Relaxed surfaces of AgCd2GaS4 (Pmn21)

Miller indices refer to the conventional cell with roughly a = 8.1 Å, b = 6.9 Å, c = 6.6 Å. A slab's termination, or an adsorbate's site, needn't be the most stable one. Unless it was free, the lattice is the bulk crystal's, which may come from another functional.

A (010) slab (4 Ag, 8 Cd, 4 Ga and 16 S atoms), relaxed in r2SCAN+rVV10:
32
Lattice="6.5664 0 0 0 8.0842 0 0 0 26.2372" pbc="T T F"
S 6.021 4.042 6.804
S 5.543 0 7.327
Ag 3.772 4.042 7.764
Ga 3.489 0 8.024
Cd 6.438 2.175 8.317
Cd 6.438 5.909 8.317
S 2.492 1.925 8.467
S 2.492 6.159 8.467
S 5.79 2.156 10.814
S 5.79 5.928 10.814
Cd 3.264 2.031 10.926
Cd 3.264 6.053 10.926
Ag 6.522 0 11.942
Ga 6.496 4.042 11.868
S 2.204 4.042 11.956
S 2.474 0 12.208
S 5.758 4.042 14.029
S 5.487 0 14.281
Ag 3.239 4.042 14.295
Ga 3.213 0 14.369
Cd 6.547 2.011 15.312
Cd 6.547 6.073 15.312
S 2.507 1.886 15.424
S 2.507 6.199 15.424
S 5.775 2.117 17.77
S 5.775 5.968 17.77
Cd 3.155 1.867 17.92
Cd 3.155 6.217 17.92
Ga 0.206 4.042 18.213
Ag 0.489 0 18.473
S 2.259 4.042 18.911
S 2.738 0 19.433

A (010) slab (6 Ag, 12 Cd, 6 Ga and 24 S atoms), relaxed in r2SCAN+rVV10 with the first 16 atoms held:
48
Lattice="6.5664 0 0 0 8.0842 0 0 0 32.5413" pbc="T T F"
S 5.829 2.158 14.042
S 5.829 5.927 14.042
Cd 3.319 1.999 14.056
Cd 3.319 6.085 14.056
S 2.27 4.042 15.04
Ga 0.005 4.042 15.058
Ag 0.007 0 15.173
S 2.532 0 15.348
S 5.815 4.042 17.194
Ag 3.291 4.042 17.368
Ga 3.289 0 17.483
S 5.553 0 17.501
S 2.546 1.885 18.5
Cd 0.036 2.043 18.485
Cd 0.036 6.041 18.485
S 2.546 6.2 18.5
S 5.964 2.157 6.919
S 5.964 5.928 6.919
Cd 3.709 2.009 7.759
Cd 3.709 6.075 7.759
Ga -0.001 4.042 7.991
S 2.3 4.042 7.973
Ag 6.452 0 8.175
S 2.46 0 8.535
S 5.831 4.042 10.208
Ag 3.285 4.042 10.334
S 5.525 0 10.608
Ga 3.248 0 10.682
S 2.535 1.929 11.641
Cd 6.56 2.071 11.599
Cd 6.56 6.013 11.599
S 2.535 6.155 11.641
Cd 3.277 1.971 20.942
S 5.818 2.113 20.901
S 5.818 5.971 20.901
Cd 3.277 6.113 20.942
S 2.242 4.042 21.933
Ga 6.531 4.042 21.859
Ag 0.002 0 22.208
S 2.548 0 22.333
S 5.743 4.042 24.006
Ag 3.168 4.042 24.366
Ga 3.283 0 24.55
S 5.583 0 24.568
Cd 0.426 2.033 24.782
Cd 0.426 6.052 24.782
S 2.681 1.885 25.622
S 2.681 6.199 25.622
